Relaxed point defects in Zn5Te4Se (P3m1)

Each is one defect in a periodic cell, named by the atoms that it adds and removes. Nearby atoms may have rearranged, and its site needn't be the most stable one. Unless it was free, the lattice is the bulk crystal's, which may come from another functional.

Ge in place of one Te atom (GeSe8Te31Zn40, charge -2), relaxed in r2SCAN+rVV10:
80
Lattice="8.4617 0 0 4.2309 7.328 0 0 0 34.8023" pbc="T T T"
Zn 4.238 0.032 -0.002
Zn 6.356 3.695 0.001
Zn 10.582 3.698 -0.003
Te 2.109 3.645 2.642
Te 6.342 3.645 2.645
Te 4.226 7.309 2.641
Te 8.456 7.308 2.643
Zn 4.218 2.411 3.576
Zn 8.45 2.41 3.579
Zn 6.333 6.075 3.579
Zn 10.565 6.075 3.578
Se 4.226 2.465 6.022
Se 8.457 2.465 6.023
Se 6.341 6.13 6.023
Se 10.572 6.129 6.023
Zn 4.237 0.04 6.737
Zn 8.467 0.04 6.739
Zn 6.352 3.704 6.736
Zn 10.583 3.704 6.737
Te 6.323 3.644 9.361
Te 10.552 3.644 9.362
Te 8.437 7.308 9.362
Te 12.667 7.307 9.363
Zn 4.198 2.412 10.32
Zn 8.428 2.41 10.324
Zn 6.312 6.075 10.324
Zn 10.542 6.075 10.323
Se 4.26 2.459 12.739
Se 8.487 2.454 12.744
Se 6.369 6.119 12.743
Se 10.598 6.118 12.743
Zn 0.042 0.028 13.52
Zn 4.274 0.034 13.507
Zn 2.164 3.691 13.51
Zn 6.394 3.694 13.515
Te 2.113 3.632 16.103
Te 6.35 3.637 16.109
Te 4.224 7.295 16.109
Te 8.455 7.303 16.098
Zn 4.224 2.405 17.091
Zn 8.453 2.402 17.105
Zn 6.34 6.066 17.104
Zn 10.55 6.06 17.092
Te 8.484 2.401 19.672
Te 4.258 2.479 19.67
Te 10.588 6.132 19.658
Te 6.316 6.156 19.67
Zn 4.238 0.026 20.602
Zn 6.419 3.718 20.631
Zn 10.58 3.699 20.611
Zn 8.453 0.013 20.914
Te 6.408 3.678 23.235
Te 10.54 3.653 23.207
Te 8.461 7.299 23.199
Ge 4.2 7.258 23.268
Zn 8.452 2.158 23.947
Zn 4.244 2.444 23.978
Zn 6.154 6.195 23.969
Zn 10.723 6.163 23.99
Te 4.236 2.466 26.708
Te 8.475 2.47 26.716
Te 6.362 6.129 26.727
Te 10.57 6.125 26.732
Zn 4.24 0.03 27.626
Zn 8.471 0.033 27.586
Zn 6.371 3.697 27.603
Zn 10.58 3.7 27.621
Te 2.123 3.642 30.317
Te 6.347 3.642 30.306
Te 4.232 7.306 30.297
Te 8.463 7.318 30.322
Zn 4.23 2.416 31.226
Zn 8.458 2.408 31.199
Zn 6.34 6.076 31.2
Zn 10.574 6.077 31.201
Te 4.233 2.465 33.891
Te 8.463 2.462 33.877
Te 6.348 6.125 33.879
Te 10.579 6.128 33.88
Zn 8.469 0.032 34.798

Ge in place of one Te atom (GeSe8Te31Zn40), relaxed in r2SCAN+rVV10:
80
Lattice="8.4617 0 0 4.2309 7.328 0 0 0 34.8023" pbc="T T T"
Zn 4.243 0.029 0.028
Zn 8.466 0.036 0.012
Zn 2.132 3.693 0.013
Zn 6.352 3.699 0.023
Te 2.111 3.643 2.637
Te 6.336 3.648 2.643
Te 4.221 7.311 2.636
Te 8.457 7.306 2.647
Zn 4.216 2.411 3.581
Zn 8.447 2.412 3.575
Zn 6.328 6.079 3.577
Zn 10.566 6.072 3.579
Se 4.224 2.465 6.025
Se 8.459 2.466 6.021
Se 6.341 6.132 6.022
Se 10.574 6.128 6.024
Zn 4.238 0.04 6.735
Zn 8.468 0.04 6.734
Zn 6.354 3.704 6.728
Zn 10.583 3.705 6.741
Te 10.554 3.641 9.373
Te 6.322 3.65 9.357
Te 8.441 7.304 9.366
Te 12.666 7.312 9.363
Zn 4.208 2.41 10.297
Zn 8.421 2.415 10.3
Zn 6.311 6.081 10.297
Zn 10.549 6.076 10.308
Se 4.269 2.449 12.739
Se 8.472 2.456 12.739
Se 6.372 6.126 12.736
Se 10.605 6.108 12.751
Zn 0.049 0.03 13.448
Zn 4.271 0.023 13.449
Zn 2.156 3.666 13.426
Zn 6.387 3.707 13.458
Te 2.135 3.572 16.052
Te 6.366 3.703 16.102
Te 4.26 7.309 16.083
Te 8.499 7.302 16.084
Zn 10.609 6.01 16.919
Zn 4.275 2.414 17.006
Zn 8.445 2.413 17.029
Zn 6.371 6.129 17.097
Te 10.701 5.978 19.528
Te 4.313 2.446 19.633
Te 8.451 2.441 19.652
Te 6.408 6.233 19.744
Zn 8.698 7.315 20.485
Zn 2.146 3.592 20.56
Zn 6.387 3.763 20.583
Zn 12.659 7.321 20.69
Ge 7.828 0.378 23.004
Te 9.287 7.311 23.116
Te 2.196 3.306 23.196
Te 6.37 3.995 23.221
Zn 4.472 2.378 24.097
Zn 8.308 2.388 24.218
Zn 5.046 6.017 24.212
Zn 10.913 5.631 24.32
Te 6.27 6.21 26.628
Te 4.263 2.449 26.738
Te 8.415 2.484 26.819
Te 10.585 6.044 26.861
Zn 4.217 0.024 27.641
Zn 2.129 3.604 27.745
Zn 6.324 3.8 27.686
Zn 8.462 0.037 27.763
Te 6.323 3.673 30.317
Te 8.443 7.294 30.288
Te 2.116 3.62 30.357
Te 12.675 7.326 30.369
Zn 4.229 2.392 31.262
Zn 8.424 2.44 31.271
Zn 6.327 6.088 31.279
Zn 10.55 6.069 31.255
Te 4.24 2.453 33.885
Te 8.459 2.473 33.894
Te 6.35 6.132 33.897
Te 10.575 6.124 33.883

Ge in place of one Te atom (GeSe18Te71Zn90, charge -1, atomic moments summing to 0.6 μB), relaxed in r2SCAN+rVV10:
180
Lattice="12.6926 0 0 6.3463 10.9921 0 0 0 34.8023" pbc="T T T"
Zn 4.227 0.027 0.011
Zn 8.457 0.027 0.01
Zn 12.687 0.028 0.011
Zn 6.341 3.689 0.013
Zn 10.572 3.692 0.011
Zn 14.803 3.693 0.012
Zn 8.459 7.355 0.01
Zn 12.69 7.357 0.01
Zn 16.92 7.355 0.011
Te 2.104 3.642 2.648
Te 6.336 3.639 2.648
Te 10.565 3.641 2.647
Te 4.221 7.306 2.648
Te 8.448 7.305 2.646
Te 12.68 7.305 2.647
Te 6.336 10.972 2.647
Te 10.567 10.968 2.647
Te 14.798 10.967 2.645
Zn 4.218 2.413 3.577
Zn 8.45 2.412 3.578
Zn 12.679 2.416 3.578
Zn 6.333 6.076 3.578
Zn 10.562 6.079 3.577
Zn 14.795 6.079 3.577
Zn 8.449 9.742 3.576
Zn 12.681 9.741 3.578
Zn 16.913 9.743 3.577
Se 4.224 2.466 6.029
Se 8.456 2.466 6.029
Se 12.686 2.467 6.03
Se 6.34 6.13 6.03
Se 10.571 6.13 6.029
Se 14.802 6.131 6.029
Se 8.455 9.795 6.029
Se 12.687 9.794 6.029
Se 16.918 9.795 6.03
Zn 4.229 0.035 6.737
Zn 8.461 0.036 6.738
Zn 12.691 0.036 6.739
Zn 6.345 3.699 6.735
Zn 10.576 3.7 6.739
Zn 14.807 3.7 6.737
Zn 8.46 7.364 6.738
Zn 12.691 7.363 6.736
Zn 16.922 7.364 6.738
Te 6.317 3.649 9.366
Te 10.543 3.649 9.371
Te 14.779 3.651 9.369
Te 8.429 7.312 9.37
Te 12.661 7.314 9.367
Te 16.893 7.315 9.37
Te 10.548 10.977 9.369
Te 14.78 10.977 9.369
Te 19.011 10.98 9.371
Zn 4.198 2.424 10.311
Zn 8.425 2.422 10.313
Zn 12.658 2.427 10.311
Zn 6.31 6.086 10.313
Zn 10.543 6.089 10.311
Zn 14.773 6.09 10.312
Zn 8.43 9.752 10.311
Zn 12.661 9.751 10.311
Zn 16.893 9.752 10.312
Se 12.683 2.445 12.749
Se 10.569 6.106 12.75
Se 4.221 2.44 12.751
Se 8.45 2.439 12.753
Se 6.336 6.102 12.753
Se 14.797 6.107 12.751
Se 8.454 9.769 12.75
Se 12.684 9.765 12.751
Se 16.912 9.767 12.752
Zn 4.229 0.002 13.468
Zn 8.456 0 13.47
Zn 12.688 0.007 13.471
Zn 6.341 3.665 13.472
Zn 10.571 3.668 13.468
Zn 14.805 3.67 13.469
Zn 8.457 7.331 13.467
Zn 12.688 7.331 13.472
Zn 16.918 7.331 13.471
Te 2.114 3.632 16.097
Te 6.34 3.632 16.103
Te 10.567 3.63 16.096
Te 4.223 7.297 16.1
Te 8.453 7.295 16.094
Te 12.691 7.3 16.104
Te 6.34 10.964 16.092
Te 10.573 10.96 16.097
Te 14.802 10.958 16.1
Zn 4.225 2.405 17.047
Zn 8.455 2.403 17.045
Zn 12.686 2.41 17.041
Zn 6.339 6.07 17.045
Zn 10.571 6.07 17.035
Zn 8.457 9.732 17.04
Zn 16.918 9.735 17.045
Zn 14.804 6.068 17.05
Zn 12.686 9.737 17.052
Te 12.683 2.397 19.645
Te 10.557 6.094 19.65
Te 8.42 9.786 19.643
Te 4.201 2.423 19.663
Te 8.454 2.43 19.662
Te 6.337 6.098 19.662
Te 14.813 6.093 19.669
Te 12.684 9.768 19.674
Te 16.955 9.788 19.65
Zn 6.32 3.645 20.579
Zn 10.597 3.645 20.58
Zn 14.77 3.643 20.605
Zn 12.681 7.311 20.571
Zn 8.457 7.359 20.58
Zn 16.924 7.36 20.585
Zn 10.543 10.967 20.602
Zn 14.832 10.971 20.592
Zn 12.69 0.001 20.803
Te 6.28 3.601 23.204
Te 10.545 3.646 23.202
Te 14.698 3.593 23.225
Te 8.433 7.283 23.203
Te 12.673 7.302 23.205
Te 16.914 7.34 23.211
Te 10.455 10.908 23.224
Te 14.853 10.938 23.22
Ge 19.029 10.978 23.163
Zn 12.539 2.166 24.061
Zn 4.141 2.375 24.092
Zn 8.43 2.406 24.092
Zn 6.309 6.052 24.097
Zn 10.536 6.074 24.12
Zn 14.797 6.056 24.101
Zn 8.142 9.731 24.08
Zn 12.646 9.759 24.096
Zn 17.097 9.807 24.16
Te 4.198 2.421 26.745
Te 8.445 2.433 26.745
Te 12.665 2.441 26.735
Te 6.337 6.09 26.749
Te 14.797 6.094 26.747
Te 8.428 9.762 26.742
Te 12.672 9.76 26.744
Te 10.55 6.094 26.762
Te 16.926 9.769 26.785
Zn 12.695 0.027 27.696
Zn 6.317 3.643 27.667
Zn 10.57 3.647 27.682
Zn 14.776 3.648 27.669
Zn 4.226 7.32 27.671
Zn 8.444 7.346 27.681
Zn 12.676 7.313 27.662
Zn 10.545 10.972 27.669
Zn 14.795 10.985 27.667
Te 2.106 3.629 30.319
Te 6.336 3.631 30.316
Te 10.568 3.632 30.328
Te 4.226 7.297 30.319
Te 8.454 7.297 30.327
Te 12.687 7.296 30.315
Te 6.342 10.965 30.342
Te 10.567 10.959 30.319
Te 14.8 10.961 30.317
Zn 4.222 2.406 31.247
Zn 8.453 2.406 31.247
Zn 6.34 6.069 31.247
Zn 10.572 6.071 31.246
Zn 14.803 6.068 31.243
Zn 12.685 9.734 31.243
Zn 16.917 9.735 31.245
Zn 12.685 2.408 31.253
Zn 8.455 9.735 31.252
Te 4.222 2.462 33.89
Te 8.453 2.463 33.889
Te 12.686 2.464 33.895
Te 6.34 6.123 33.89
Te 10.573 6.127 33.888
Te 14.802 6.128 33.886
Te 8.455 9.791 33.895
Te 12.686 9.791 33.886
Te 16.914 9.789 33.889
